Relaxed structures: Mn3Co8Si5

One point defect at a time was put into Mn3Co8Si5: Co-on-Si antisite (site 1 of 3); Co vacancy. The perfect cell has 32 atoms. Its lattice was held, and the atoms relaxed.

A neutral Co-on-Si antisite (site 1 of 3) in Mn3Co8Si5 (Pm-3m), 32-atom cell, spin-polarized, relaxed in r2SCAN:
{"group": "Fm-3m", "cell": {"a": 11.142}, "sites": [["Co", "4a", 0, 0, 0], ["Co", "32f", 0.1222, 0.1222, 0.3778], ["Co", "32f", 0.1229, 0.1229, 0.1229], ["Mn", "24d", 0, 0.25, 0.25], ["Si", "4b", 0, 0, 0.5], ["Si", "8c", 0.25, 0.25, 0.25], ["Si", "24e", 0, 0, 0.2509]]}

A neutral Co-on-Si antisite (site 1 of 3) in Mn3Co8Si5 (Pm-3m), 32-atom cell, spin-polarized, relaxed in PBEsol:
{"group": "Fm-3m", "cell": {"a": 11.105}, "sites": [["Co", "4a", 0, 0, 0], ["Co", "32f", 0.1217, 0.1217, 0.3783], ["Co", "32f", 0.1252, 0.1252, 0.1252], ["Mn", "24d", 0, 0.25, 0.25], ["Si", "4b", 0, 0, 0.5], ["Si", "8c", 0.25, 0.25, 0.25], ["Si", "24e", 0, 0, 0.2451]]}

A neutral Co vacancy in Mn3Co8Si5 (Pm-3m), 32-atom cell, spin-polarized, relaxed in r2SCAN:
{"group": "R3m", "cell": {"a": 7.879, "c": 19.299}, "sites": [["Co", "3a", 0, 0, 0.3785], ["Co", "3a", 0, 0, 0.6229], ["Co", "3a", 0, 0, 0.8763], ["Co", "9b", 0.0049, 0.5025, 0.126], ["Co", "9b", 0.0078, 0.5039, 0.6258], ["Co", "9b", 0.1698, 0.3397, 0.7062], ["Co", "9b", 0.1726, 0.3452, 0.2088], ["Mn", "9b", 0.0008, 0.5004, 0.0002], ["Mn", "9b", 0.1768, 0.3537, 0.8314], ["Si", "3a", 0, 0, 0.0032], ["Si", "3a", 0, 0, 0.2501], ["Si", "3a", 0, 0, 0.5001], ["Si", "3a", 0, 0, 0.7505], ["Si", "9b", 0.0071, 0.5035, 0.7511], ["Si", "9b", 0.1679, 0.3358, 0.5826]]}

A neutral Co vacancy in Mn3Co8Si5 (Pm-3m), 32-atom cell, spin-polarized, relaxed in PBEsol:
{"group": "R3m", "cell": {"a": 7.853, "c": 19.235}, "sites": [["Co", "3a", 0, 0, 0.3786], ["Co", "3a", 0, 0, 0.6229], ["Co", "3a", 0, 0, 0.8759], ["Co", "9b", 0.0048, 0.5024, 0.126], ["Co", "9b", 0.0078, 0.5039, 0.6257], ["Co", "9b", 0.1697, 0.3393, 0.7062], ["Co", "9b", 0.1725, 0.3449, 0.2089], ["Mn", "9b", 0.0011, 0.5006, 0.0003], ["Mn", "9b", 0.177, 0.354, 0.8313], ["Si", "3a", 0, 0, 0.0033], ["Si", "3a", 0, 0, 0.2495], ["Si", "3a", 0, 0, 0.4999], ["Si", "3a", 0, 0, 0.7503], ["Si", "9b", 0.0084, 0.5042, 0.7513], ["Si", "9b", 0.1679, 0.3358, 0.5826]]}
